Relaxed crystal structures

Sc2SbAs (R-3m), relaxed in r2SCAN:
{"group": "R-3m", "cell": {"a": 3.992, "c": 19.876}, "sites": [["Sc", "6c", 0, 0, 0.2568], ["As", "3a", 0, 0, 0], ["Sb", "3b", 0, 0, 0.5]]}

Sc2SbSe (R-3m), relaxed in r2SCAN:
{"group": "R-3m", "cell": {"a": 4.001, "c": 19.773}, "sites": [["Sc", "6c", 0, 0, 0.2544], ["Se", "3a", 0, 0, 0], ["Sb", "3b", 0, 0, 0.5]]}

Sc2SbSe (R-3m), relaxed in PBEsol:
{"group": "R-3m", "cell": {"a": 3.941, "c": 19.58}, "sites": [["Sc", "6c", 0, 0, 0.2558], ["Se", "3a", 0, 0, 0], ["Sb", "3b", 0, 0, 0.5]]}

Sc2TeSe (R-3m), relaxed in r2SCAN:
{"group": "R-3m", "cell": {"a": 4.001, "c": 19.777}, "sites": [["Sc", "6c", 0, 0, 0.2634], ["Se", "3a", 0, 0, 0], ["Te", "3b", 0, 0, 0.5]]}

Sc2TeSe (Fd-3m), relaxed in r2SCAN:
{"group": "Fd-3m", "origin": 2, "cell": {"a": 11.353}, "sites": [["Sc", "32e", 0.263, 0.263, 0.263], ["Te", "16c", 0, 0, 0], ["Se", "16d", 0.5, 0.5, 0.5]]}

Sc2TeS (R-3m), relaxed in r2SCAN:
{"group": "R-3m", "cell": {"a": 3.878, "c": 19.609}, "sites": [["Sc", "6c", 0, 0, 0.2675], ["S", "3a", 0, 0, 0], ["Te", "3b", 0, 0, 0.5]]}

Sc2SbSe (P63/mmc), relaxed in r2SCAN:
{"group": "P6_3/mmc", "cell": {"a": 3.982, "c": 13.337}, "sites": [["Sc", "4f", "1/3", "2/3", 0.616], ["Sb", "2c", "1/3", "2/3", 0.25], ["Se", "2a", 0, 0, 0]]}

Sc2SbSe (Fd-3m), relaxed in r2SCAN:
{"group": "Fd-3m", "origin": 2, "cell": {"a": 11.347}, "sites": [["Sc", "32e", 0.2552, 0.2552, 0.2552], ["Sb", "16c", 0, 0, 0], ["Se", "16d", 0.5, 0.5, 0.5]]}

Sc2SbSe (Pbam), relaxed in r2SCAN:
{"group": "Pbam", "cell": {"a": 6.868, "b": 13.548, "c": 4.026}, "sites": [["Sc", "2a", 0, 0, 0], ["Sc", "2d", 0, 0.5, 0.5], ["Sc", "4g", 0.0884, 0.2566, 0], ["Sb", "4h", 0.1587, 0.856, 0.5], ["Se", "4g", 0.1712, 0.601, 0]]}
